Relaxed crystal structures

LiNb10O18 (P21/c), relaxed in r2SCAN:
{"group": "P2_1/c", "cell": {"a": 7.895, "b": 9.393, "c": 10.229, "beta": 110.25}, "sites": [["Li", "2a", 0, 0, 0], ["Nb", "4e", 0.0065, 0.1154, 0.6704], ["Nb", "4e", 0.1762, 0.6259, 0.1252], ["Nb", "4e", 0.1979, 0.1251, 0.4823], ["Nb", "4e", 0.3927, 0.1104, 0.2695], ["Nb", "4e", 0.3856, 0.6388, 0.4414], ["O", "4e", 0.0118, 0.2391, 0.85], ["O", "4e", 0.1913, 0.7449, 0.4637], ["O", "4e", 0.2012, 0.0021, 0.3001], ["O", "4e", 0.1947, 0.5145, 0.3062], ["O", "4e", 0.2038, 0.2461, 0.1455], ["O", "4e", 0.4102, 0.0087, 0.0916], ["O", "4e", 0.3975, 0.5034, 0.1114], ["O", "4e", 0.4126, 0.7292, 0.2793], ["O", "4e", 0.4218, 0.2377, 0.4291]]}

Nb4Cr2Si5 (Ibam), relaxed in r2SCAN:
{"group": "Ibam", "cell": {"a": 7.912, "b": 16.274, "c": 4.952}, "sites": [["Nb", "8j", 0.1152, 0.1423, 0], ["Nb", "8j", 0.2446, 0.4357, 0], ["Cr", "8g", 0, 0.3065, 0.25], ["Si", "4a", 0, 0, 0.25], ["Si", "8j", 0.0808, 0.5678, 0], ["Si", "8j", 0.2075, 0.7817, 0]]}

Nb6Co16Si7 (Fm-3m), relaxed in r2SCAN:
{"group": "Fm-3m", "cell": {"a": 11.165}, "sites": [["Nb", "24e", 0.2952, 0, 0], ["Co", "32f", 0.1185, 0.1185, 0.1185], ["Co", "32f", 0.3289, 0.3289, 0.3289], ["Si", "4a", 0, 0, 0], ["Si", "24d", 0, 0.25, 0.25]]}

Nb4V2Si5 (Ibam), relaxed in r2SCAN:
{"group": "Ibam", "cell": {"a": 7.859, "b": 16.395, "c": 4.986}, "sites": [["Nb", "8j", 0.1143, 0.1436, 0], ["Nb", "8j", 0.2453, 0.4359, 0], ["V", "8g", 0, 0.3088, 0.25], ["Si", "4a", 0, 0, 0.25], ["Si", "8j", 0.0831, 0.5671, 0], ["Si", "8j", 0.2055, 0.7826, 0]]}

Ni2NbGa (P63/mmc), relaxed in r2SCAN:
{"group": "P6_3/mmc", "cell": {"a": 4.011, "c": 7.677}, "sites": [["Ni", "4f", "1/3", "2/3", 0.587], ["Nb", "2c", "1/3", "2/3", 0.25], ["Ga", "2a", 0, 0, 0]]}

TbNb6Sn6 (P6/mmm), relaxed in r2SCAN:
{"group": "P6/mmm", "cell": {"a": 5.779, "c": 9.615}, "sites": [["Tb", "1a", 0, 0, 0], ["Nb", "6i", 0.5, 0, 0.2496], ["Sn", "2c", "1/3", "2/3", 0], ["Sn", "2d", "1/3", "2/3", 0.5], ["Sn", "2e", 0, 0, 0.3252]]}
